Relaxed structures from a DFT study of (2,4-dimethylpentadienyl)(ethylcyclopentadienyl)ruthenium adsorbed on diamond(100)-(2×1), with one H on each dimer atom

They can include metastable forms and reference structures, such as a clean host or a free molecule. Learned potentials proposed many of the starting structures, and made any amorphous part.

A slab (C142H52Ru), relaxed in r2SCAN+rVV10 with the first 64 atoms held:
195
Lattice="10.0616 0 0 0 10.0616 0 0 0 32" pbc="T T F"
H 0 0.053 5.001
H 2.515 0.054 5
H 5.031 0.055 5
H 7.546 0.054 5
H 0 2.539 5.028
H 2.516 2.54 5.028
H 5.031 2.541 5.029
H 7.546 2.54 5.028
H 0 5.085 5
H 2.516 5.085 5
H 5.031 5.085 5.001
H 7.546 5.085 5
H 0 7.57 5.028
H 2.517 7.57 5.029
H 5.031 7.57 5.028
H 7.545 7.57 5.029
C 0 0.473 6.012
C 2.515 0.473 6.011
C 5.031 0.474 6.012
C 7.546 0.473 6.011
C 0 2.096 6.029
C 2.515 2.097 6.029
C 5.031 2.097 6.03
C 7.546 2.097 6.029
C 0 5.504 6.012
C 2.515 5.504 6.012
C 5.031 5.504 6.012
C 7.546 5.504 6.012
C 0 7.127 6.03
C 2.516 7.127 6.03
C 5.031 7.127 6.029
C 7.546 7.127 6.03
C 1.258 0.11 6.818
C 3.773 0.11 6.818
C 6.288 0.11 6.818
C 8.804 0.11 6.818
C 1.258 2.446 6.843
C 3.773 2.446 6.844
C 6.289 2.446 6.844
C 8.804 2.446 6.843
C 1.258 5.141 6.818
C 3.773 5.141 6.819
C 6.288 5.141 6.819
C 8.804 5.141 6.818
C 1.258 7.477 6.843
C 3.774 7.477 6.843
C 6.288 7.477 6.843
C 8.804 7.477 6.843
C 1.258 3.808 7.638
C 3.773 3.808 7.638
C 6.289 3.808 7.638
C 8.804 3.808 7.638
C 1.258 8.839 7.638
C 3.773 8.839 7.638
C 6.288 8.839 7.638
C 8.804 8.839 7.638
C 1.258 1.258 7.823
C 3.773 1.258 7.823
C 6.288 1.258 7.823
C 8.804 1.258 7.823
C 1.258 6.289 7.823
C 3.773 6.289 7.824
C 6.288 6.289 7.824
C 8.804 6.289 7.823
C 0 3.809 8.563
C 2.515 3.809 8.563
C 5.031 3.809 8.563
C 7.546 3.809 8.563
C 0 8.839 8.563
C 2.515 8.839 8.563
C 5.031 8.839 8.563
C 7.546 8.839 8.563
C 0 1.261 8.674
C 2.515 1.261 8.674
C 5.031 1.261 8.674
C 7.546 1.261 8.674
C 0 6.291 8.675
C 2.515 6.292 8.675
C 5.03 6.292 8.676
C 7.546 6.292 8.675
C 0 2.556 9.457
C 2.515 2.556 9.456
C 5.031 2.556 9.456
C 7.546 2.556 9.456
C 0 7.586 9.456
C 2.515 7.587 9.456
C 5.031 7.587 9.457
C 7.546 7.586 9.457
C 0 0.008 9.568
C 2.515 0.008 9.567
C 5.031 0.008 9.567
C 7.546 0.008 9.568
C 0 5.039 9.569
C 2.515 5.039 9.57
C 5.031 5.039 9.57
C 7.546 5.039 9.569
C 1.258 2.558 10.308
C 3.773 2.558 10.307
C 6.289 2.558 10.307
C 8.804 2.558 10.308
C 1.257 7.589 10.307
C 3.773 7.59 10.308
C 6.288 7.589 10.308
C 8.804 7.589 10.308
C 1.257 0.009 10.492
C 3.773 0.009 10.492
C 6.289 0.009 10.492
C 8.804 0.009 10.493
C 1.258 5.04 10.495
C 3.773 5.04 10.496
C 6.288 5.039 10.495
C 8.804 5.039 10.495
C 1.258 1.37 11.289
C 3.773 1.371 11.285
C 6.289 1.37 11.286
C 8.804 1.371 11.288
C 1.258 3.706 11.315
C 3.773 3.705 11.315
C 6.288 3.705 11.314
C 8.804 3.706 11.314
C 1.257 6.403 11.29
C 3.773 6.404 11.29
C 6.288 6.402 11.29
C 8.804 6.402 11.29
C 1.256 8.738 11.309
C 3.773 8.74 11.311
C 6.288 8.738 11.312
C 8.804 8.738 11.313
C 0 1.72 12.102
C 2.516 1.718 12.102
C 5.03 1.716 12.098
C 7.547 1.719 12.101
C 0 3.343 12.12
C 2.516 3.341 12.121
C 5.031 3.34 12.121
C 7.546 3.342 12.12
C 0 6.753 12.103
C 2.515 6.756 12.104
C 5.03 6.754 12.103
C 7.546 6.753 12.103
C 0 8.376 12.118
C 2.513 8.38 12.115
C 5.031 8.379 12.121
C 7.546 8.376 12.119
H -0.001 1.278 13.105
H 2.521 1.273 13.101
H 5.023 1.258 13.09
H 7.549 1.276 13.101
H 0 3.761 13.132
H 2.517 3.758 13.135
H 5.032 3.757 13.134
H 7.545 3.759 13.133
H 0 6.313 13.106
H 2.514 6.313 13.107
H 5.03 6.308 13.103
H 7.546 6.31 13.105
H 0.002 8.797 13.13
H 2.505 8.818 13.118
H 5.035 8.808 13.129
H 7.544 8.798 13.13
H 3.496 8.004 14.693
H 6.106 1.252 14.911
H 4.447 2.024 14.971
H 6.172 7.356 14.968
H 4.769 5.265 15.271
H 7.012 9.799 15.317
H 6.498 4.93 15.419
H 2.744 1.734 15.504
C 6.306 0.494 15.656
C 3.8 1.665 15.76
C 3.628 8.147 15.753
C 5.658 5.461 15.875
C 5.936 6.965 15.963
H 1.72 9.132 16.402
C 4.763 7.71 16.514
H 6.816 7.143 16.588
C 2.68 8.713 16.666
Ru 4.519 9.905 16.688
H 5.484 5.033 16.864
C 6.401 0.832 17.04
C 4.099 1.912 17.135
H 7.838 9.372 17.504
C 5.375 1.588 17.684
H 2.049 2.015 17.756
C 7.513 0.278 17.89
H 8.379 0.947 17.858
C 4.499 8.001 17.884
C 3.219 8.618 17.98
C 3.024 2.388 18.074
H 2.972 3.482 18.059
H 5.171 7.8 18.706
H 5.477 1.711 18.76
H 7.214 0.155 18.932
H 2.748 8.965 18.888
H 3.202 2.069 19.102

A slab (C142H52Ru), relaxed in r2SCAN+rVV10 with the first 64 atoms held:
195
Lattice="10.0616 0 0 0 10.0616 0 0 0 32" pbc="T T F"
H 0 0.053 5.001
H 2.515 0.054 5
H 5.031 0.055 5
H 7.546 0.054 5
H 0 2.539 5.028
H 2.516 2.54 5.028
H 5.031 2.541 5.029
H 7.546 2.54 5.028
H 0 5.085 5
H 2.516 5.085 5
H 5.031 5.085 5.001
H 7.546 5.085 5
H 0 7.57 5.028
H 2.517 7.57 5.029
H 5.031 7.57 5.028
H 7.545 7.57 5.029
C 0 0.473 6.012
C 2.515 0.473 6.011
C 5.031 0.474 6.012
C 7.546 0.473 6.011
C 0 2.096 6.029
C 2.515 2.097 6.029
C 5.031 2.097 6.03
C 7.546 2.097 6.029
C 0 5.504 6.012
C 2.515 5.504 6.012
C 5.031 5.504 6.012
C 7.546 5.504 6.012
C 0 7.127 6.03
C 2.516 7.127 6.03
C 5.031 7.127 6.029
C 7.546 7.127 6.03
C 1.258 0.11 6.818
C 3.773 0.11 6.818
C 6.288 0.11 6.818
C 8.804 0.11 6.818
C 1.258 2.446 6.843
C 3.773 2.446 6.844
C 6.289 2.446 6.844
C 8.804 2.446 6.843
C 1.258 5.141 6.818
C 3.773 5.141 6.819
C 6.288 5.141 6.819
C 8.804 5.141 6.818
C 1.258 7.477 6.843
C 3.774 7.477 6.843
C 6.288 7.477 6.843
C 8.804 7.477 6.843
C 1.258 3.808 7.638
C 3.773 3.808 7.638
C 6.289 3.808 7.638
C 8.804 3.808 7.638
C 1.258 8.839 7.638
C 3.773 8.839 7.638
C 6.288 8.839 7.638
C 8.804 8.839 7.638
C 1.258 1.258 7.823
C 3.773 1.258 7.823
C 6.288 1.258 7.823
C 8.804 1.258 7.823
C 1.258 6.289 7.823
C 3.773 6.289 7.824
C 6.288 6.289 7.824
C 8.804 6.289 7.823
C 0 3.808 8.563
C 2.516 3.808 8.564
C 5.031 3.808 8.564
C 7.546 3.808 8.563
C 0 8.839 8.563
C 2.516 8.839 8.563
C 5.031 8.84 8.563
C 7.546 8.839 8.563
C 0 1.261 8.675
C 2.515 1.261 8.675
C 5.031 1.261 8.675
C 7.546 1.261 8.675
C 0 6.291 8.674
C 2.516 6.292 8.675
C 5.031 6.292 8.675
C 7.546 6.292 8.675
C 0 2.556 9.457
C 2.516 2.555 9.457
C 5.031 2.556 9.457
C 7.546 2.556 9.457
C 0 7.586 9.455
C 2.516 7.587 9.457
C 5.031 7.587 9.457
C 7.546 7.587 9.456
C 0 0.008 9.568
C 2.516 0.008 9.569
C 5.031 0.009 9.569
C 7.546 0.008 9.569
C 0 5.039 9.568
C 2.516 5.039 9.569
C 5.031 5.039 9.569
C 7.546 5.039 9.568
C 1.258 2.558 10.309
C 3.773 2.558 10.309
C 6.289 2.558 10.309
C 8.804 2.558 10.308
C 1.258 7.589 10.307
C 3.773 7.589 10.309
C 6.288 7.589 10.308
C 8.804 7.588 10.306
C 1.258 0.009 10.494
C 3.773 0.009 10.495
C 6.289 0.009 10.495
C 8.804 0.009 10.493
C 1.258 5.039 10.494
C 3.773 5.04 10.495
C 6.288 5.04 10.494
C 8.804 5.039 10.493
C 1.258 1.371 11.29
C 3.773 1.371 11.291
C 6.289 1.371 11.29
C 8.804 1.371 11.289
C 1.258 3.707 11.314
C 3.773 3.707 11.315
C 6.289 3.707 11.314
C 8.804 3.707 11.313
C 1.258 6.402 11.287
C 3.773 6.402 11.29
C 6.288 6.402 11.288
C 8.804 6.401 11.287
C 1.258 8.737 11.312
C 3.773 8.738 11.314
C 6.289 8.738 11.313
C 8.805 8.736 11.31
C 0 1.722 12.102
C 2.515 1.721 12.104
C 5.031 1.721 12.104
C 7.547 1.722 12.103
C 0 3.345 12.12
C 2.515 3.344 12.121
C 5.031 3.344 12.121
C 7.547 3.345 12.12
C 0.001 6.751 12.099
C 2.515 6.752 12.102
C 5.032 6.752 12.103
C 7.546 6.752 12.1
C -0.001 8.373 12.117
C 2.514 8.375 12.119
C 5.031 8.375 12.122
C 7.548 8.374 12.116
H 2.515 1.28 13.108
H 5.031 1.281 13.107
H 7.55 1.284 13.106
H 10.06 1.284 13.106
H 2.515 3.764 13.133
H 5.032 3.764 13.133
H 7.548 3.765 13.132
H 10.061 3.764 13.132
H 0.005 6.307 13.099
H 2.515 6.309 13.104
H 5.034 6.31 13.105
H 7.542 6.306 13.1
H 2.512 8.796 13.129
H 5.031 8.793 13.134
H 7.557 8.797 13.125
H 10.055 8.787 13.13
H 6.765 10.008 14.755
H 8.892 6.102 14.919
H 1.31 7.414 14.924
H 7.199 7.736 15.032
H 0.257 9.95 14.954
H 3.775 7.161 15.222
H 3.35 8.876 15.246
H 5.289 0.104 15.715
C 6.382 0.08 15.767
H 7.993 4.871 15.817
C 3.232 7.929 15.777
C 8.66 5.734 15.92
C 1.748 7.576 15.915
C 0.336 9.771 16.017
H 6.708 1.053 16.137
C 7.26 7.809 16.115
H 9.584 5.376 16.379
H 1.647 6.632 16.46
C 0.989 8.652 16.621
C 6.838 9.046 16.692
C 8.017 6.792 16.774
H 3.703 8.039 16.756
H 9.392 1.504 16.913
C 9.912 0.567 17.051
Ru 8.891 8.708 17.253
C 0.9 8.832 18.035
C 6.988 9.293 18.09
C 8.277 6.851 18.178
C 0.208 10.042 18.31
H 6.867 0.271 18.386
H 9.053 6.172 18.526
H 1.279 8.142 18.776
H 6.62 8.595 18.83
H 7.483 6.987 18.898
H 10.056 0.383 19.288

A slab (C142H52Ru), relaxed in r2SCAN+rVV10 with the first 64 atoms held:
195
Lattice="10.0616 0 0 0 10.0616 0 0 0 32" pbc="T T F"
H 0 0.053 5.001
H 2.515 0.054 5
H 5.031 0.055 5
H 7.546 0.054 5
H 0 2.539 5.028
H 2.516 2.54 5.028
H 5.031 2.541 5.029
H 7.546 2.54 5.028
H 0 5.085 5
H 2.516 5.085 5
H 5.031 5.085 5.001
H 7.546 5.085 5
H 0 7.57 5.028
H 2.517 7.57 5.029
H 5.031 7.57 5.028
H 7.545 7.57 5.029
C 0 0.473 6.012
C 2.515 0.473 6.011
C 5.031 0.474 6.012
C 7.546 0.473 6.011
C 0 2.096 6.029
C 2.515 2.097 6.029
C 5.031 2.097 6.03
C 7.546 2.097 6.029
C 0 5.504 6.012
C 2.515 5.504 6.012
C 5.031 5.504 6.012
C 7.546 5.504 6.012
C 0 7.127 6.03
C 2.516 7.127 6.03
C 5.031 7.127 6.029
C 7.546 7.127 6.03
C 1.258 0.11 6.818
C 3.773 0.11 6.818
C 6.288 0.11 6.818
C 8.804 0.11 6.818
C 1.258 2.446 6.843
C 3.773 2.446 6.844
C 6.289 2.446 6.844
C 8.804 2.446 6.843
C 1.258 5.141 6.818
C 3.773 5.141 6.819
C 6.288 5.141 6.819
C 8.804 5.141 6.818
C 1.258 7.477 6.843
C 3.774 7.477 6.843
C 6.288 7.477 6.843
C 8.804 7.477 6.843
C 1.258 3.808 7.638
C 3.773 3.808 7.638
C 6.289 3.808 7.638
C 8.804 3.808 7.638
C 1.258 8.839 7.638
C 3.773 8.839 7.638
C 6.288 8.839 7.638
C 8.804 8.839 7.638
C 1.258 1.258 7.823
C 3.773 1.258 7.823
C 6.288 1.258 7.823
C 8.804 1.258 7.823
C 1.258 6.289 7.823
C 3.773 6.289 7.824
C 6.288 6.289 7.824
C 8.804 6.289 7.823
C 0 3.809 8.563
C 2.515 3.809 8.563
C 5.031 3.809 8.563
C 7.546 3.809 8.563
C 0 8.839 8.563
C 2.515 8.839 8.563
C 5.031 8.839 8.563
C 7.546 8.839 8.563
C 0 1.261 8.675
C 2.515 1.261 8.675
C 5.031 1.261 8.675
C 7.546 1.261 8.675
C 0 6.292 8.675
C 2.515 6.292 8.675
C 5.031 6.292 8.675
C 7.546 6.292 8.675
C 0 2.556 9.456
C 2.515 2.555 9.456
C 5.031 2.556 9.456
C 7.546 2.556 9.457
C 0 7.587 9.457
C 2.515 7.587 9.457
C 5.031 7.587 9.457
C 7.546 7.587 9.457
C 0 0.008 9.568
C 2.515 0.008 9.568
C 5.031 0.008 9.569
C 7.546 0.008 9.569
C 0 5.039 9.569
C 2.515 5.039 9.569
C 5.031 5.039 9.569
C 7.546 5.039 9.569
C 1.257 2.558 10.307
C 3.773 2.558 10.306
C 6.289 2.558 10.308
C 8.803 2.559 10.308
C 1.257 7.589 10.308
C 3.773 7.589 10.308
C 6.289 7.589 10.309
C 8.804 7.589 10.309
C 1.257 0.009 10.493
C 3.773 0.009 10.493
C 6.288 0.009 10.495
C 8.804 0.009 10.494
C 1.258 5.04 10.494
C 3.773 5.039 10.494
C 6.288 5.04 10.495
C 8.804 5.04 10.495
C 1.258 1.371 11.287
C 3.773 1.371 11.287
C 6.288 1.371 11.29
C 8.803 1.371 11.289
C 1.259 3.706 11.313
C 3.772 3.706 11.312
C 6.288 3.707 11.314
C 8.804 3.707 11.314
C 1.258 6.402 11.289
C 3.773 6.402 11.289
C 6.289 6.402 11.29
C 8.804 6.401 11.29
C 1.258 8.738 11.313
C 3.773 8.738 11.313
C 6.289 8.738 11.314
C 8.804 8.738 11.314
C 0 1.72 12.101
C 2.516 1.72 12.098
C 5.03 1.723 12.102
C 7.546 1.722 12.103
C 0.001 3.344 12.119
C 2.516 3.343 12.121
C 5.029 3.344 12.118
C 7.546 3.345 12.121
C 0.001 6.752 12.103
C 2.515 6.753 12.102
C 5.031 6.752 12.102
C 7.546 6.752 12.103
C 0 8.375 12.12
C 2.515 8.375 12.119
C 5.031 8.375 12.12
C 7.546 8.375 12.12
H 2.518 1.272 13.095
H 5.029 1.286 13.107
H 7.546 1.28 13.106
H 10.057 1.27 13.099
H 0.002 3.768 13.129
H 2.522 3.754 13.135
H 5.022 3.758 13.13
H 7.544 3.764 13.133
H 0.001 6.31 13.106
H 2.516 6.314 13.102
H 5.032 6.312 13.105
H 7.546 6.31 13.106
H 0.002 8.795 13.132
H 2.514 8.793 13.132
H 5.03 8.793 13.132
H 7.546 8.794 13.132
H 1.241 2.2 14.73
H 3.861 5.278 14.877
H 3.459 0.732 15.078
H 2.069 5.31 15.096
H 5.359 4.286 15.17
H 9.067 2.941 15.283
H 9.992 4.421 15.534
C 3.033 5.081 15.545
C 1.688 1.953 15.68
H 5.901 2.656 15.74
C 2.865 1.179 15.862
C 5.287 3.531 15.941
C 9.325 3.705 16.021
H 8.403 4.224 16.288
Ru 3.249 3.217 16.623
C 3.112 5.348 16.947
C 1.208 2.374 16.963
H 1.046 5.898 17.132
C 9.981 3.084 17.249
C 3.139 1.116 17.263
C 5.17 3.894 17.316
H 3.96 0.588 17.725
H 9.285 2.363 17.695
C 4.181 4.832 17.742
C 1.99 6.058 17.653
H 2.175 7.138 17.655
C 2.121 1.857 17.939
H 6.269 2.2 18.038
H 0.086 3.848 18.015
C 5.989 3.2 18.371
H 6.917 3.753 18.552
H 1.88 5.731 18.689
H 4.096 4.988 18.815
H 2.024 1.973 19.009
H 5.454 3.116 19.319

A slab (C142H52Ru), relaxed in r2SCAN+rVV10 with the first 64 atoms held:
195
Lattice="10.0616 0 0 0 10.0616 0 0 0 32" pbc="T T F"
H 0 0.053 5.001
H 2.515 0.054 5
H 5.031 0.055 5
H 7.546 0.054 5
H 0 2.539 5.028
H 2.516 2.54 5.028
H 5.031 2.541 5.029
H 7.546 2.54 5.028
H 0 5.085 5
H 2.516 5.085 5
H 5.031 5.085 5.001
H 7.546 5.085 5
H 0 7.57 5.028
H 2.517 7.57 5.029
H 5.031 7.57 5.028
H 7.545 7.57 5.029
C 0 0.473 6.012
C 2.515 0.473 6.011
C 5.031 0.474 6.012
C 7.546 0.473 6.011
C 0 2.096 6.029
C 2.515 2.097 6.029
C 5.031 2.097 6.03
C 7.546 2.097 6.029
C 0 5.504 6.012
C 2.515 5.504 6.012
C 5.031 5.504 6.012
C 7.546 5.504 6.012
C 0 7.127 6.03
C 2.516 7.127 6.03
C 5.031 7.127 6.029
C 7.546 7.127 6.03
C 1.258 0.11 6.818
C 3.773 0.11 6.818
C 6.288 0.11 6.818
C 8.804 0.11 6.818
C 1.258 2.446 6.843
C 3.773 2.446 6.844
C 6.289 2.446 6.844
C 8.804 2.446 6.843
C 1.258 5.141 6.818
C 3.773 5.141 6.819
C 6.288 5.141 6.819
C 8.804 5.141 6.818
C 1.258 7.477 6.843
C 3.774 7.477 6.843
C 6.288 7.477 6.843
C 8.804 7.477 6.843
C 1.258 3.808 7.638
C 3.773 3.808 7.638
C 6.289 3.808 7.638
C 8.804 3.808 7.638
C 1.258 8.839 7.638
C 3.773 8.839 7.638
C 6.288 8.839 7.638
C 8.804 8.839 7.638
C 1.258 1.258 7.823
C 3.773 1.258 7.823
C 6.288 1.258 7.823
C 8.804 1.258 7.823
C 1.258 6.289 7.823
C 3.773 6.289 7.824
C 6.288 6.289 7.824
C 8.804 6.289 7.823
C 0 3.809 8.563
C 2.515 3.809 8.563
C 5.031 3.808 8.563
C 7.546 3.809 8.563
C 0 8.839 8.563
C 2.515 8.839 8.563
C 5.031 8.839 8.564
C 7.546 8.839 8.563
C 0 1.261 8.675
C 2.515 1.261 8.675
C 5.03 1.261 8.675
C 7.546 1.261 8.675
C 0 6.292 8.674
C 2.515 6.292 8.675
C 5.03 6.292 8.675
C 7.546 6.292 8.675
C 0 2.555 9.456
C 2.515 2.555 9.457
C 5.03 2.555 9.457
C 7.546 2.555 9.456
C 0 7.587 9.457
C 2.515 7.586 9.457
C 5.03 7.586 9.457
C 7.546 7.587 9.457
C 0 0.009 9.569
C 2.515 0.009 9.569
C 5.031 0.009 9.569
C 7.546 0.009 9.569
C 0 5.039 9.568
C 2.515 5.039 9.568
C 5.03 5.039 9.568
C 7.546 5.04 9.568
C 1.258 2.558 10.308
C 3.773 2.558 10.309
C 6.288 2.558 10.308
C 8.804 2.558 10.307
C 1.258 7.589 10.307
C 3.773 7.589 10.308
C 6.288 7.589 10.308
C 8.804 7.589 10.308
C 1.258 0.009 10.495
C 3.773 0.009 10.495
C 6.288 0.009 10.495
C 8.804 0.009 10.496
C 1.258 5.04 10.493
C 3.773 5.04 10.494
C 6.288 5.04 10.493
C 8.804 5.04 10.492
C 1.258 1.372 11.29
C 3.773 1.371 11.29
C 6.288 1.372 11.291
C 8.804 1.372 11.291
C 1.258 3.708 11.312
C 3.773 3.707 11.312
C 6.288 3.708 11.311
C 8.804 3.708 11.309
C 1.258 6.401 11.289
C 3.773 6.402 11.29
C 6.288 6.401 11.289
C 8.803 6.401 11.288
C 1.258 8.737 11.312
C 3.773 8.738 11.313
C 6.288 8.737 11.313
C 8.803 8.737 11.315
C 0 1.725 12.104
C 2.515 1.723 12.104
C 5.031 1.723 12.104
C 7.546 1.725 12.104
C -0.001 3.348 12.116
C 2.515 3.346 12.12
C 5.03 3.346 12.119
C 7.547 3.348 12.116
C 0 6.751 12.101
C 2.515 6.752 12.103
C 5.031 6.752 12.103
C 7.546 6.751 12.102
C 0.002 8.372 12.119
C 2.515 8.375 12.119
C 5.031 8.375 12.12
C 7.544 8.372 12.119
H 0.002 1.289 13.109
H 2.516 1.283 13.108
H 5.03 1.283 13.108
H 7.544 1.289 13.11
H 2.516 3.766 13.131
H 5.028 3.768 13.129
H 7.548 3.777 13.122
H 10.06 3.776 13.123
H 2.515 6.312 13.106
H 5.031 6.311 13.106
H 7.547 6.312 13.106
H 10.059 6.308 13.104
H 0.01 8.786 13.131
H 2.515 8.796 13.13
H 5.032 8.794 13.132
H 7.535 8.783 13.132
H 8.816 9.94 14.435
H 6.499 2.723 14.808
H 0.906 2.681 14.885
H 1.043 7.512 14.981
H 8.738 3.443 15.129
H 1.384 10.006 15.132
H 2.681 7.898 15.522
C 8.718 9.729 15.488
C 6.236 3.002 15.83
H 5.815 4.014 15.807
C 1.623 7.959 15.791
H 6.496 9.701 15.805
C 1.133 2.939 15.921
H 1.577 3.941 15.931
C 1.194 9.409 16.03
H 5.451 2.331 16.182
C 8.714 3.213 16.192
C 7.493 9.598 16.21
H 1.89 2.247 16.293
C 9.808 9.508 16.391
H 1.463 7.356 16.688
C 9.972 2.909 16.799
C 7.425 2.954 16.753
H 1.802 9.843 16.83
Ru 8.66 1.216 17.04
C 7.821 9.296 17.567
C 9.234 9.242 17.68
C 7.283 2.515 18.102
C 10.053 2.453 18.149
H 0.951 2.023 18.426
H 6.301 2.121 18.354
H 7.12 9.159 18.375
H 9.788 9.04 18.585
H 7.755 3.035 18.923
H 9.577 2.983 18.961
